Relaxed structures from a DFT study of an O vacancy in amorphous Ga-Zn oxide (Ga:Zn = 1:2)

They can include metastable forms and reference structures, such as a clean host or a free molecule. Learned potentials proposed many of the starting structures, and made any amorphous part.

A periodic cell (Ga24O83Zn48, charge +2), relaxed in r2SCAN:
155
Lattice="12.5407 0 0 0 12.5407 0 0 0 12.5407" pbc="T T T"
O 11.821 0.675 0.101
Zn 10.996 7.449 0.128
Zn 2.069 11.037 0.067
O 6.826 11.622 0.226
O 0.186 10.324 0.378
O 6.7 3.049 0.501
Zn 1.006 4.021 0.466
Ga 8.018 7.593 0.484
Ga 5.659 10.254 0.476
O 2.414 5.315 0.598
O 8.825 1.262 0.72
O 4.423 1.446 0.902
O 9.866 10.993 0.993
Ga 11.562 11.621 1.042
Zn 2.565 1.067 1.101
Ga 10.099 4.682 1.06
O 9.604 6.472 1.22
Ga 3.094 6.885 1.23
Zn 6.997 4.761 1.34
O 12.398 7.229 1.383
Zn 8.261 11.964 1.453
O 11.858 4.472 1.582
Zn 12.05 1.77 1.746
Zn 0.634 8.932 1.651
O 1.365 2.468 1.808
O 2.463 8.361 2.032
O 2.361 11.834 2.022
O 4.679 6.641 2.234
O 7.446 7.957 2.22
O 5.186 9.838 2.194
O 8.837 3.945 2.278
Zn 5.438 2.085 2.401
Ga 8.876 2.076 2.353
Ga 12.539 5.887 2.62
O 4.112 3.566 2.717
O 12.172 12.309 2.663
Ga 5.703 8.155 2.812
Zn 4.068 11.278 2.909
O 10.555 1.764 3.019
O 7.238 1.754 3.142
Ga 2.3 3.421 3.122
Zn 9.086 7.339 3.104
O 6.559 4.928 3.216
O 1.53 5.09 3.332
Ga 4.759 5.141 3.412
O 0.522 9.721 3.446
O 7.92 11.445 3.351
Ga 1.177 11.482 3.5
O 5.009 0.289 3.724
O 9.961 8.883 3.799
Zn 2.364 8.879 3.872
Ga 6.85 0.206 4.082
Ga 8.105 4.492 4.075
Ga 11.176 0.468 4.242
O 9.143 5.923 4.348
O 12.19 6.692 4.295
Zn 11.765 8.655 4.406
Ga 9.026 10.328 4.392
O 2.834 10.73 4.374
O 5.371 8.171 4.606
O 2.407 2.536 4.747
O 3.873 5.418 4.967
O 10.339 11.488 5.008
O 0.416 12.414 5.042
Zn 4.057 1.341 5.064
Zn 1.497 5.957 5.092
Zn 10.701 6.041 5.439
O 8.106 3.401 5.538
O 2.262 7.784 5.464
Zn 4.193 7.15 5.715
O 7.161 0.597 5.838
O 10.679 1.429 5.784
O 5.037 2.809 5.832
Zn 1.244 1.428 5.873
O 8.095 9.858 5.935
Zn 6.294 9.086 5.966
Zn 3.398 3.851 6.073
Zn 3.462 11.166 6.104
Zn 11.982 11.104 6.232
Ga 6.736 2.386 6.319
Zn 9.931 3.085 6.315
O 11.315 4.446 6.295
O 12.368 9.228 6.277
O 2.998 0.475 6.521
Zn 9.682 0.121 6.672
O 5.344 10.7 6.712
O 1.763 4.892 6.776
Ga 1.531 8.683 6.918
Zn 7.101 11.505 6.98
O 10.113 6.929 7.079
Zn 8.695 8.276 7.246
O 0.557 2.315 7.415
Ga 0.154 4.088 7.433
O 4.037 7.067 7.62
O 6.818 8.088 7.598
O 2.523 10.079 7.561
Zn 11.48 8.137 7.714
O 11.232 11.789 7.866
O 8.585 12.005 8.044
O 6.727 2.291 8.163
Zn 2.478 6.135 8.158
O 0.806 7.5 8.16
Ga 2.899 0.853 8.337
Zn 12.101 0.928 8.35
O 9.569 3.312 8.25
Zn 10.051 5.257 8.329
Zn 4.482 10.356 8.397
Ga 5.506 7.395 8.642
O 9.962 9.13 8.629
O 3.406 2.567 8.703
Ga 9.837 10.97 8.985
O 1.299 0.276 9.103
O 11.965 4.822 9.066
Ga 8.26 2.498 9.177
Zn 1.896 11.016 9.247
O 3.838 11.985 9.208
Zn 5.25 2.621 9.398
O 9.103 6.168 9.721
O 4.996 9.003 9.663
O 2.118 5.479 9.914
Zn 0.354 6.424 9.892
O 5.846 6.251 9.984
O 11.525 1.618 10.052
Zn 2.348 3.443 10.069
Zn 9.86 7.817 10.123
O 8.068 10.778 10.345
Zn 6.702 9.54 10.378
O 7.443 3.506 10.514
Zn 11.476 3.49 10.498
Zn 7.561 5.41 10.472
O 8.648 1.231 10.6
O 10.798 11.056 10.638
O 1.722 9.848 10.72
O 5.574 1.149 10.833
O 11.794 7.746 10.839
Zn 12.322 9.68 11.026
Zn 7.178 12.488 11.018
Zn 0.682 1.141 11.066
O 4.249 3.667 11.066
Zn 3.448 9.019 11.05
Zn 4.062 12.438 11.124
Zn 10.431 0.538 11.206
O 0.855 3.183 11.287
Zn 3.372 5.413 11.409
Zn 5.59 7.02 11.743
O 2.258 0.317 11.845
Zn 9.303 10.347 11.827
Ga 8.313 2.621 11.989
O 9.92 3.702 12.041
O 3.729 7.346 12.016
O 9.329 8.404 11.976
Ga 5.173 2.483 12.142
O 4.095 10.633 12.074
O 6.513 8.748 12.194
O 7.136 6.041 12.46

A periodic cell (Ga24O83Zn48, charge +2), relaxed in HSE06:
155
Lattice="12.5407 0 0 0 12.5407 0 0 0 12.5407" pbc="T T T"
O 11.823 0.662 0.099
Zn 10.991 7.443 0.137
Zn 2.071 11.045 0.065
O 6.827 11.62 0.23
O 0.19 10.321 0.381
O 6.705 3.055 0.491
Zn 1.008 4.022 0.479
Ga 8.018 7.591 0.492
Ga 5.662 10.257 0.485
O 2.401 5.335 0.605
O 8.82 1.272 0.728
O 4.426 1.466 0.898
O 9.865 11 0.973
Ga 11.561 11.612 1.037
Zn 2.574 1.07 1.102
Ga 10.097 4.683 1.073
O 9.597 6.47 1.226
Ga 3.105 6.893 1.228
Zn 7.003 4.759 1.334
O 12.383 7.239 1.403
Zn 8.265 11.967 1.452
O 11.856 4.49 1.584
Zn 0.643 8.93 1.655
Zn 12.057 1.743 1.751
O 1.365 2.469 1.815
O 2.466 8.356 2.035
O 2.359 11.84 2.026
O 4.68 6.648 2.237
O 7.436 7.959 2.219
O 5.185 9.843 2.197
O 8.842 3.947 2.292
Zn 5.438 2.089 2.4
Ga 8.879 2.083 2.355
Ga 12.538 5.891 2.624
O 4.103 3.573 2.722
O 12.163 12.297 2.658
Ga 5.7 8.162 2.816
Zn 4.068 11.29 2.919
O 10.555 1.752 3.014
O 7.243 1.759 3.139
Ga 2.296 3.425 3.127
Zn 9.073 7.346 3.112
O 6.552 4.922 3.208
O 1.515 5.083 3.341
Ga 4.757 5.145 3.401
O 0.525 9.724 3.446
O 7.926 11.461 3.359
Ga 1.173 11.483 3.492
O 5.014 0.3 3.731
O 9.953 8.89 3.799
Zn 2.362 8.888 3.874
Ga 6.853 0.221 4.082
Ga 8.089 4.497 4.077
Ga 11.17 0.466 4.24
O 12.177 6.689 4.296
O 9.117 5.929 4.355
Zn 11.761 8.656 4.394
Ga 9.023 10.334 4.392
O 2.83 10.738 4.372
O 5.367 8.172 4.605
O 2.412 2.538 4.745
O 3.88 5.42 4.955
O 10.344 11.482 5.002
O 0.413 12.421 5.025
Zn 4.064 1.347 5.082
Zn 1.478 5.962 5.095
Zn 10.685 6.024 5.432
O 8.095 3.406 5.535
O 2.259 7.784 5.464
Zn 4.191 7.143 5.712
O 7.146 0.606 5.838
O 10.662 1.421 5.773
Zn 1.25 1.427 5.866
O 5.038 2.81 5.855
O 8.092 9.861 5.926
Zn 3.398 3.862 6.049
Zn 6.296 9.088 5.963
Zn 3.458 11.162 6.106
Zn 11.986 11.109 6.221
Ga 6.737 2.392 6.327
Zn 9.926 3.078 6.31
O 11.313 4.436 6.284
O 12.373 9.233 6.27
O 2.997 0.472 6.526
Zn 9.697 0.099 6.672
O 5.342 10.697 6.714
O 1.753 4.892 6.773
Ga 1.526 8.682 6.913
Zn 7.106 11.508 6.963
O 10.118 6.926 7.071
Zn 8.69 8.258 7.251
O 0.549 2.311 7.403
Ga 0.147 4.081 7.421
O 4.044 7.047 7.618
O 6.814 8.064 7.577
O 2.519 10.071 7.558
Zn 11.475 8.143 7.691
O 11.238 11.785 7.861
O 8.592 11.987 8.04
O 6.737 2.296 8.167
O 9.559 3.31 8.242
Zn 2.472 6.133 8.153
O 0.805 7.508 8.156
Ga 2.895 0.842 8.339
Zn 10.048 5.252 8.327
Zn 12.112 0.924 8.36
Zn 4.479 10.348 8.392
Ga 5.509 7.389 8.632
O 9.96 9.123 8.627
O 3.406 2.541 8.725
Ga 9.841 10.959 8.977
O 1.303 0.27 9.108
O 11.967 4.813 9.056
Ga 8.262 2.507 9.185
Zn 1.905 11.011 9.247
O 3.836 11.976 9.208
Zn 5.249 2.6 9.392
O 9.103 6.175 9.708
O 5.005 8.998 9.653
O 2.118 5.48 9.912
Zn 0.352 6.421 9.876
O 5.86 6.266 9.98
O 11.529 1.617 10.055
Zn 2.365 3.448 10.082
Zn 9.87 7.811 10.13
O 8.057 10.781 10.345
Zn 6.7 9.536 10.393
O 7.461 3.512 10.519
Zn 11.498 3.485 10.497
Zn 7.567 5.415 10.471
O 8.651 1.242 10.605
O 10.795 11.048 10.627
O 1.73 9.848 10.724
O 5.572 1.154 10.838
O 11.795 7.737 10.849
Zn 12.332 9.667 11.035
Zn 7.187 12.495 11.027
Zn 0.681 1.143 11.078
O 4.246 3.678 11.079
Zn 3.461 9.022 11.054
Zn 4.062 12.437 11.122
Zn 10.436 0.529 11.197
O 0.86 3.184 11.296
Zn 3.353 5.423 11.418
Zn 5.604 7.032 11.732
O 2.263 0.319 11.848
Zn 9.301 10.336 11.815
Ga 8.323 2.628 11.992
O 3.741 7.343 12.018
O 9.324 8.396 11.98
Ga 5.179 2.493 12.137
O 9.92 3.709 12.058
O 4.106 10.632 12.075
O 6.512 8.755 12.204
O 7.139 6.049 12.463

A periodic cell (Ga24O83Zn48, charge +2), relaxed in r2SCAN:
155
Lattice="12.5407 0 0 0 12.5407 0 0 0 12.5407" pbc="T T T"
Zn 11.168 7.216 0.017
O 6.968 11.535 0.076
Ga 7.222 7.787 0.223
Zn 2.183 11.079 0.237
O 0.385 10.353 0.394
Zn 1.013 3.909 0.467
Ga 5.568 10.478 0.593
O 8.952 1.19 0.737
O 9.588 6.406 0.867
O 4.658 1.507 1.006
Ga 10.191 4.672 0.962
O 1.877 5.62 0.981
O 9.999 10.915 1.005
Ga 11.679 11.576 0.991
Zn 7.11 4.811 1.163
Zn 2.793 1.113 1.263
Ga 3.194 6.927 1.325
Zn 8.36 11.867 1.357
O 11.913 4.445 1.55
Zn 12.145 1.721 1.74
O 12.155 7.372 1.675
Zn 0.666 8.931 1.683
O 1.452 2.465 1.852
O 8.885 3.895 2.115
O 7.359 7.956 2.061
O 2.532 8.445 2.051
O 2.497 11.926 2.193
Ga 8.96 2.039 2.371
O 4.707 6.731 2.379
O 5.291 10.049 2.35
Ga 0.237 5.863 2.516
Zn 5.42 2.123 2.643
O 12.261 12.345 2.592
Zn 9.201 7.32 2.651
O 4.122 3.613 2.783
Ga 5.728 8.311 2.909
O 10.641 1.782 3.026
O 6.598 4.796 3.017
O 7.302 1.699 3.082
Ga 2.332 3.392 3.235
Zn 4.124 11.331 3.184
O 7.97 11.419 3.264
Ga 4.857 5.177 3.431
O 1.55 4.999 3.545
O 9.982 8.838 3.523
O 0.564 9.757 3.472
Ga 1.244 11.488 3.542
O 5.09 0.381 3.902
Ga 8.168 4.537 3.904
Zn 2.387 8.905 3.93
Ga 6.942 0.16 4.073
O 9.209 5.971 4.072
Ga 11.248 0.446 4.213
Zn 11.751 8.546 4.211
Ga 9.054 10.209 4.244
O 12.222 6.629 4.283
O 2.854 10.74 4.547
O 5.367 8.412 4.691
O 2.535 2.48 4.835
O 10.338 11.442 4.888
O 0.414 12.394 5.021
O 4.221 5.428 5.089
Zn 1.315 5.968 5.22
O 8.162 3.413 5.349
Zn 10.676 5.972 5.317
Zn 4.139 1.248 5.375
O 2.236 7.744 5.477
Zn 4.232 7.244 5.712
O 7.418 0.583 5.803
O 10.709 1.333 5.794
O 8.202 9.749 5.799
Zn 1.289 1.36 5.851
Zn 3.513 3.898 6.024
O 5.141 2.727 6.113
Zn 9.994 3.054 6.13
O 11.433 4.335 6.072
O 12.214 9.109 6.134
Zn 6.289 9.45 6.075
Zn 9.346 0.041 6.207
Zn 11.959 11.011 6.151
Ga 6.932 2.407 6.334
Zn 3.391 11.091 6.375
O 2.91 0.461 6.696
O 1.798 4.809 6.781
Ga 1.371 8.631 6.879
O 5.362 11.014 6.859
O 9.964 6.766 7.005
Zn 8.601 8.215 7.029
Ga 0.178 3.937 7.313
O 0.638 2.167 7.473
O 6.747 8.117 7.51
O 2.165 10.11 7.545
O 3.963 7.115 7.603
Zn 11.29 8.089 7.555
Zn 6.884 12.156 7.685
O 9.189 3.298 7.943
O 11.499 11.576 7.91
O 6.896 1.761 8.127
Zn 2.546 6.056 8.147
O 0.584 7.401 8.054
O 8.884 12.462 8.089
Zn 9.894 5.129 8.248
Zn 12.025 0.842 8.35
Ga 2.593 0.901 8.479
O 9.829 9.181 8.474
Ga 5.451 7.459 8.598
Zn 4.873 10.643 8.728
Ga 9.99 11.028 8.802
Ga 8.93 1.739 8.867
O 3.409 2.476 8.947
O 11.816 4.566 8.878
Zn 5.263 2.071 9.023
Zn 1.872 10.879 9.322
O 3.614 12.01 9.262
O 1.098 0.253 9.417
Zn 0.172 6.14 9.53
O 6.662 11.241 9.518
O 10.798 1.669 9.66
O 5.855 6.056 9.708
O 4.987 8.949 9.656
O 2.09 5.389 9.848
O 9.32 6.103 9.83
Zn 9.677 7.959 10.046
Zn 2.598 3.583 10.345
Zn 7.597 5.941 10.416
Zn 11.46 3.375 10.451
Zn 6.724 9.566 10.523
O 8.347 1.408 10.616
O 9.812 11.372 10.576
O 5.422 1.27 10.824
O 1.956 9.631 10.76
Zn 6.998 12.53 10.927
Zn 3.978 12.504 11.121
Zn 10.322 0.533 11.244
Zn 0.782 1.092 11.207
Zn 3.789 8.947 11.24
Zn 0.269 8.976 11.18
O 0.781 3.101 11.26
O 0.141 6.893 11.279
O 10.936 8.739 11.331
Zn 4.897 5.727 11.372
O 8.228 8.609 11.366
O 4.139 3.941 11.567
Zn 1.905 6.253 11.598
O 9.994 3.637 11.94
Zn 9.593 10.003 11.923
O 3.616 7.111 12.034
O 2.334 0.412 12.056
Ga 8.492 2.53 12.056
Ga 5.191 2.565 12.156
O 4.037 10.819 12.176
O 6.789 6.053 12.275
O 5.801 8.861 12.28
O 11.828 0.666 12.524
O 6.888 3.265 12.525

A periodic cell (Ga24O83Zn48, charge +2), relaxed in HSE06:
155
Lattice="12.5407 0 0 0 12.5407 0 0 0 12.5407" pbc="T T T"
Zn 11.18 7.215 0.03
O 6.96 11.537 0.084
Ga 7.215 7.795 0.219
Zn 2.184 11.086 0.237
O 0.393 10.341 0.403
Zn 1.012 3.909 0.486
Ga 5.565 10.478 0.594
O 8.946 1.196 0.741
O 9.603 6.399 0.884
O 4.658 1.532 1.007
Ga 10.19 4.667 0.975
O 1.908 5.604 0.963
O 10 10.919 0.989
Ga 11.683 11.559 0.991
Zn 7.117 4.813 1.157
Zn 2.798 1.115 1.262
Ga 3.197 6.92 1.32
Zn 8.361 11.862 1.357
O 11.911 4.456 1.557
Zn 12.155 1.687 1.743
O 12.185 7.368 1.674
Zn 0.693 8.926 1.695
O 1.45 2.461 1.862
O 8.89 3.891 2.129
O 7.343 7.957 2.054
O 2.548 8.43 2.063
O 2.494 11.932 2.198
O 5.284 10.049 2.346
Ga 8.965 2.04 2.371
O 4.708 6.726 2.372
Ga 0.212 5.86 2.535
Zn 5.425 2.124 2.645
O 12.255 12.324 2.592
Zn 9.177 7.322 2.663
O 4.115 3.612 2.796
Ga 5.715 8.312 2.903
O 10.643 1.76 3.013
O 6.592 4.786 3.008
O 7.312 1.703 3.087
Ga 2.327 3.398 3.236
Zn 4.124 11.34 3.186
O 7.972 11.428 3.271
Ga 4.856 5.176 3.42
O 1.539 5.001 3.538
O 9.976 8.845 3.521
O 0.575 9.755 3.478
Ga 1.244 11.486 3.542
O 5.098 0.386 3.907
Ga 8.149 4.533 3.909
Zn 2.396 8.91 3.939
Ga 6.947 0.17 4.075
O 9.179 5.97 4.078
Ga 11.243 0.438 4.21
Zn 11.749 8.551 4.203
Ga 9.052 10.212 4.244
O 12.203 6.625 4.285
O 2.854 10.748 4.545
O 5.352 8.411 4.682
O 2.531 2.487 4.834
O 10.333 11.442 4.891
O 0.411 12.402 5.01
O 4.225 5.425 5.076
Zn 1.308 5.973 5.213
Zn 10.653 5.969 5.316
Zn 4.137 1.261 5.375
O 8.145 3.421 5.359
O 2.232 7.743 5.482
Zn 4.233 7.232 5.713
O 7.414 0.59 5.804
O 10.69 1.335 5.771
O 8.196 9.74 5.785
Zn 1.29 1.365 5.854
Zn 3.513 3.903 6.01
O 5.141 2.73 6.12
Zn 9.984 3.051 6.136
O 11.409 4.344 6.092
O 12.216 9.118 6.13
Zn 6.287 9.441 6.067
Zn 11.955 11.02 6.149
Zn 9.341 0.049 6.206
Ga 6.926 2.408 6.34
Zn 3.388 11.093 6.376
O 2.91 0.465 6.696
O 1.782 4.812 6.777
Ga 1.363 8.632 6.876
O 5.363 11.007 6.861
O 9.963 6.777 7.001
Zn 8.591 8.212 7.024
Ga 0.165 3.943 7.313
O 0.614 2.176 7.457
O 6.738 8.101 7.496
Zn 11.284 8.1 7.542
O 2.165 10.103 7.538
O 3.969 7.1 7.603
Zn 6.884 12.163 7.69
O 11.493 11.586 7.905
O 9.191 3.289 7.953
O 6.892 1.762 8.126
Zn 2.54 6.052 8.136
O 0.576 7.415 8.057
O 8.887 12.466 8.09
Zn 9.896 5.131 8.247
Zn 12.034 0.845 8.361
Ga 2.61 0.889 8.481
O 9.828 9.188 8.472
Ga 5.453 7.449 8.592
Zn 4.887 10.636 8.727
Ga 9.992 11.031 8.797
Ga 8.937 1.735 8.873
O 11.822 4.571 8.884
Zn 5.269 2.084 9.041
O 3.41 2.462 8.953
Zn 1.877 10.876 9.312
O 3.619 12.001 9.261
O 1.111 0.26 9.413
Zn 0.188 6.144 9.53
O 6.661 11.246 9.524
O 10.802 1.668 9.671
O 5.86 6.049 9.698
O 4.995 8.938 9.651
O 2.1 5.392 9.844
O 9.308 6.113 9.815
Zn 9.665 7.966 10.046
Zn 2.604 3.586 10.343
Zn 7.595 5.927 10.422
Zn 11.47 3.375 10.454
Zn 6.717 9.57 10.528
O 8.351 1.414 10.619
O 9.822 11.369 10.566
O 5.423 1.272 10.833
O 1.952 9.639 10.756
Zn 7.002 12.534 10.934
Zn 3.979 12.5 11.118
Zn 10.329 0.524 11.243
Zn 0.792 1.095 11.21
Zn 0.273 8.964 11.185
Zn 3.785 8.952 11.229
O 0.786 3.101 11.271
O 0.155 6.898 11.279
O 10.935 8.724 11.332
Zn 4.899 5.734 11.361
O 8.221 8.614 11.369
O 4.158 3.94 11.551
Zn 1.915 6.25 11.596
Zn 9.606 9.999 11.911
O 9.993 3.639 11.953
O 3.623 7.118 12.033
O 2.341 0.414 12.058
Ga 8.498 2.53 12.059
Ga 5.201 2.571 12.155
O 4.039 10.819 12.177
O 6.796 6.062 12.275
O 5.802 8.87 12.279
O 11.836 0.644 12.523
O 6.897 3.269 12.518

A periodic cell (Ga24O83Zn48, charge +2), relaxed in r2SCAN:
155
Lattice="12.5407 0 0 0 12.5407 0 0 0 12.5407" pbc="T T T"
O 11.784 0.631 0.057
Zn 2.136 11.045 0.088
Zn 10.937 7.426 0.172
Ga 7.99 7.531 0.437
Ga 5.786 10.235 0.383
O 0.237 10.267 0.363
O 6.662 3.041 0.505
Zn 0.974 4.005 0.456
O 2.324 5.367 0.628
O 8.767 1.238 0.708
O 4.457 1.382 0.982
Ga 10.061 4.636 1.023
Ga 11.593 11.576 1.011
O 9.921 10.929 1.141
Zn 2.582 1.054 1.154
O 9.552 6.43 1.184
Zn 6.981 4.742 1.342
Ga 3.092 6.905 1.25
O 12.362 7.258 1.409
O 11.826 4.485 1.538
Zn 8.321 11.982 1.464
Zn 12.069 1.708 1.706
Zn 0.643 8.931 1.73
O 1.36 2.464 1.8
O 2.418 11.791 2.03
O 2.489 8.386 2.067
O 5.291 9.887 2.113
O 4.686 6.653 2.232
O 7.427 7.948 2.165
Ga 8.872 2.053 2.345
O 8.829 3.917 2.279
Zn 5.435 2.066 2.489
Ga 12.517 5.871 2.606
O 12.244 12.299 2.618
O 4.099 3.57 2.675
Ga 5.702 8.185 2.793
Zn 4.126 11.251 2.928
O 10.561 1.711 2.97
Ga 2.293 3.415 3.123
Zn 9.047 7.321 3.08
O 7.256 1.716 3.179
O 6.552 4.903 3.214
O 1.494 5.066 3.334
O 7.903 11.418 3.331
Ga 4.753 5.136 3.386
O 0.541 9.726 3.496
Ga 1.228 11.474 3.508
O 9.95 8.856 3.745
O 5.048 0.263 3.785
Zn 2.399 8.899 3.921
Ga 6.879 0.168 4.147
Ga 8.101 4.469 4.072
Ga 11.222 0.447 4.203
O 9.117 5.918 4.333
O 12.162 6.67 4.28
Zn 11.742 8.626 4.377
Ga 9.023 10.29 4.363
O 2.885 10.749 4.406
O 5.331 8.262 4.581
O 2.424 2.515 4.737
O 3.865 5.412 4.932
O 10.333 11.48 4.964
O 0.422 12.402 5.017
Zn 4.042 1.281 5.112
Zn 1.47 5.948 5.085
Zn 10.673 6.025 5.43
O 8.123 3.378 5.532
O 2.235 7.768 5.478
Zn 4.194 7.158 5.665
O 10.702 1.402 5.757
O 5.068 2.772 5.78
O 7.327 0.558 5.894
Zn 1.246 1.409 5.859
O 8.125 9.822 5.922
Zn 3.427 3.846 6.048
Zn 6.263 9.186 5.97
O 11.338 4.416 6.213
O 12.272 9.169 6.236
Zn 3.447 11.118 6.217
Zn 11.968 11.088 6.2
Ga 6.756 2.362 6.314
Zn 9.961 3.065 6.308
Zn 9.401 0.19 6.362
O 2.966 0.477 6.559
O 1.756 4.866 6.748
O 5.362 10.785 6.725
Ga 1.445 8.679 6.903
O 10.051 6.888 7.084
Zn 8.668 8.289 7.195
O 0.551 2.291 7.397
Ga 0.148 4.062 7.381
Zn 7.127 11.472 7.358
O 4.067 6.884 7.539
O 2.343 10.116 7.519
O 6.789 8.113 7.577
Zn 11.435 8.095 7.691
O 11.632 11.603 7.998
O 8.839 12.029 7.992
O 6.697 2.234 8.149
Zn 2.466 6.107 8.135
O 9.516 3.353 8.219
O 0.758 7.475 8.162
Zn 10.011 5.269 8.342
Ga 2.871 0.928 8.36
Zn 12.113 0.912 8.356
Ga 5.458 7.382 8.582
O 9.967 9.136 8.632
Zn 4.839 10.61 8.593
O 3.43 2.635 8.706
Ga 10.102 11.006 8.848
O 11.932 4.766 9.012
O 1.31 0.375 9.217
Ga 8.221 2.528 9.151
Zn 1.86 11.051 9.166
O 3.754 12.035 9.213
O 6.703 11.074 9.417
Zn 5.268 2.695 9.454
O 4.842 8.903 9.571
O 9.196 6.155 9.835
Zn 0.312 6.318 9.835
O 2.095 5.466 9.9
O 5.884 6.243 9.918
O 11.432 1.594 10.028
Zn 2.328 3.433 10.085
Zn 9.846 7.876 10.127
Zn 6.616 9.467 10.331
Zn 7.58 5.423 10.437
O 7.336 3.531 10.46
Zn 11.436 3.454 10.455
O 8.505 1.261 10.567
O 1.845 9.924 10.746
O 10.175 11.225 10.668
Zn 7.027 12.489 10.708
O 5.484 1.212 10.873
O 11.795 7.614 10.884
Zn 3.534 9.028 11.014
Zn 0.639 1.117 11.072
Zn 4 12.472 11.106
Zn 10.295 0.578 11.208
O 4.162 3.69 11.164
Zn 0.192 9.2 11.222
O 0.804 3.174 11.274
Zn 3.273 5.431 11.447
Zn 5.543 6.926 11.677
O 2.244 0.336 11.907
Ga 8.201 2.603 11.959
O 9.832 3.654 12.019
O 3.717 7.349 12.035
O 9.298 8.426 11.977
Zn 9.131 10.355 12.007
O 4.22 10.673 12.042
O 6.521 8.669 12.069
Ga 5.09 2.491 12.214
O 7.094 5.993 12.44
O 7.25 11.298 12.437

A periodic cell (Ga24O83Zn48, charge +2), relaxed in HSE06:
155
Lattice="12.5407 0 0 0 12.5407 0 0 0 12.5407" pbc="T T T"
O 11.785 0.62 0.054
Zn 2.132 11.053 0.09
Zn 10.942 7.412 0.182
Ga 7.998 7.539 0.439
Ga 5.793 10.226 0.374
O 0.236 10.262 0.368
O 6.663 3.059 0.5
Zn 0.984 4.011 0.47
O 2.32 5.392 0.642
O 8.753 1.255 0.725
O 4.458 1.411 0.987
Ga 10.064 4.633 1.039
Ga 11.597 11.572 1.011
Zn 2.59 1.057 1.149
O 9.922 10.949 1.13
O 9.55 6.421 1.182
Zn 6.99 4.754 1.34
Ga 3.113 6.915 1.26
O 12.361 7.26 1.426
O 11.827 4.497 1.544
Zn 8.322 11.991 1.465
Zn 12.076 1.69 1.71
Zn 0.649 8.926 1.736
O 1.365 2.466 1.806
O 2.417 11.8 2.032
O 2.494 8.388 2.067
O 5.297 9.89 2.106
O 7.428 7.955 2.16
O 8.839 3.921 2.303
O 4.692 6.675 2.258
Ga 8.876 2.062 2.358
Zn 5.444 2.073 2.491
Ga 12.527 5.87 2.61
O 12.242 12.294 2.614
O 4.101 3.581 2.688
Ga 5.718 8.205 2.819
Zn 4.129 11.262 2.925
O 10.563 1.7 2.97
Ga 2.298 3.418 3.124
Zn 9.061 7.325 3.071
O 7.263 1.714 3.188
O 6.552 4.903 3.211
O 1.494 5.06 3.34
O 7.911 11.426 3.335
Ga 4.759 5.146 3.382
O 0.557 9.731 3.495
Ga 1.227 11.478 3.503
O 10.015 8.872 3.613
O 5.054 0.271 3.794
Zn 2.405 8.913 3.919
Ga 6.88 0.167 4.148
Ga 8.095 4.486 4.078
Ga 11.21 0.436 4.203
O 9.1 5.936 4.343
O 12.164 6.657 4.285
Ga 9.05 10.25 4.294
Zn 11.757 8.617 4.36
O 2.886 10.763 4.401
O 5.353 8.294 4.606
O 2.433 2.519 4.734
O 3.877 5.425 4.924
O 10.332 11.452 4.933
O 0.413 12.407 5.005
Zn 4.051 1.293 5.126
Zn 1.473 5.955 5.085
Zn 10.673 5.989 5.423
O 8.114 3.393 5.533
O 2.245 7.775 5.477
Zn 4.208 7.168 5.658
Zn 1.251 1.409 5.846
O 10.649 1.36 5.754
O 5.07 2.779 5.808
O 8.19 9.653 5.798
O 7.297 0.567 5.9
Zn 3.43 3.864 6.025
Zn 6.308 9.24 5.998
O 11.343 4.378 6.191
O 12.28 9.168 6.224
Zn 3.435 11.127 6.212
Zn 11.953 11.085 6.188
Zn 9.364 0.111 6.327
Ga 6.76 2.38 6.317
Zn 9.959 3.037 6.309
O 2.962 0.483 6.562
O 1.751 4.865 6.747
O 5.355 10.813 6.747
Ga 1.446 8.681 6.894
O 10.073 6.86 7.08
Zn 8.681 8.254 7.16
O 0.541 2.279 7.383
Ga 0.148 4.05 7.366
O 4.095 6.853 7.528
O 2.35 10.108 7.521
Zn 6.992 11.659 7.491
Zn 11.438 8.092 7.67
O 6.807 8.189 7.658
O 11.59 11.605 7.978
O 8.805 11.954 7.959
Zn 2.474 6.107 8.126
O 6.708 2.196 8.152
O 9.495 3.346 8.212
O 0.769 7.479 8.152
Zn 10.009 5.255 8.345
Ga 2.842 0.921 8.362
Zn 12.098 0.906 8.355
Ga 5.465 7.374 8.576
O 9.982 9.109 8.633
Zn 4.769 10.575 8.593
O 3.424 2.606 8.735
Ga 10.081 10.976 8.832
O 11.941 4.756 8.996
O 1.288 0.361 9.215
Ga 8.217 2.53 9.164
Zn 1.853 11.042 9.175
O 3.727 12.033 9.212
Zn 5.263 2.655 9.446
O 6.617 11.136 9.458
O 4.814 8.881 9.569
O 9.197 6.146 9.831
Zn 0.317 6.314 9.815
O 2.103 5.475 9.897
O 5.893 6.247 9.912
O 11.43 1.596 10.028
Zn 2.347 3.447 10.107
Zn 9.861 7.857 10.135
Zn 6.597 9.464 10.264
Zn 7.581 5.421 10.441
O 7.339 3.53 10.464
Zn 11.465 3.45 10.452
O 8.502 1.268 10.58
O 10.139 11.221 10.646
O 1.843 9.913 10.75
Zn 7.019 12.505 10.774
O 5.469 1.226 10.891
O 11.809 7.599 10.894
Zn 3.533 9.027 11.035
Zn 0.635 1.118 11.076
Zn 3.999 12.466 11.101
Zn 10.298 0.565 11.19
O 4.149 3.709 11.188
Zn 0.195 9.191 11.233
O 0.809 3.178 11.285
Zn 3.259 5.452 11.458
Zn 5.569 6.956 11.658
O 2.246 0.336 11.907
Ga 8.208 2.613 11.968
O 9.825 3.66 12.039
O 3.742 7.347 12.05
O 9.307 8.421 11.982
O 6.545 8.694 12.033
Zn 9.137 10.348 12.015
O 4.225 10.67 12.045
Ga 5.088 2.514 12.219
O 7.099 6.011 12.444
O 7.248 11.301 12.455
